Tetragonal Mg3BeAs2O from first principles

This crystal was derived from Ca3BeN2O (P4/mmm; itself a constructed crystal) by replacing Ca by Mg, then replacing N by As.

Our DFT code relaxed the cell in HSE06, with our DFT code's soft PAW datasets, plane waves to 420 eV, Gaussian smearing of 0.1 eV. That geometry also served for TASK (VASP). A copy was also relaxed with r2SCAN (our DFT code) and the machine-learned potential MACE-MPA-0.

Computing times, on virtual CPUs of a shared AMD EPYC server
Method | k-points | One run
HSE06 (our DFT code) | 10×10×5 | 1.7 min on 8 CPUs
HSE06 (VASP) | 4×4×2 | not given
r2SCAN (our DFT code) | 11×11×5 | 54 s on 1 CPU
TASK (VASP) | 11×11×5 | not given
TPSS (VASP) | 11×11×5 | not given
MACE-MPA-0 | n/a | under 1 s on 1 CPU
One run is the wall time to compute the 7-atom cell from scratch, at fixed geometry with those k-points, plus any analysis of its bands, orbitals and charges, which differs between methods. Semilocal runs correct the energies, forces and stresses of HSE06 (VASP) for a coarse k-mesh, and a single run's time leaves them out.

A machine-learned potential finds that this structure, once disturbed, distorts and gains at least 225 meV per atom. TASK is a meta-GGA for band gaps, whose exchange depends strongly on the kinetic energy density, with LDA correlation.

The crystal is tetragonal (P4/mmm). Its primitive cell in fractional coordinates:
a, b, c = 3.788, 3.788, 9.113 Å; α, β, γ = 90°, 90°, 90°
Be 0 0 0.5
As 0 0 0.2772
As 0 0 0.7228
O 0.5 0.5 0
Mg 0 0 0
Mg 0.5 0.5 0.2154
Mg 0.5 0.5 0.7846

At 0 K, MACE-MPA-0 finds it unstable, with imaginary vibration at the zone centre (down to 251i cm⁻¹).

Property | HSE06 | r2SCAN | MACE-MPA-0 | TASK
Band gap (eV) | 0.33 | 0.11 | n/a | 0.80
Formation energy (eV/atom) | −0.791 | −0.868 | −0.753 | n/a
Volume per atom (Å³) | 18.68 | 18.64 | 18.55 | n/a

In HSE06 the gap is direct; the valence edge is mainly As p.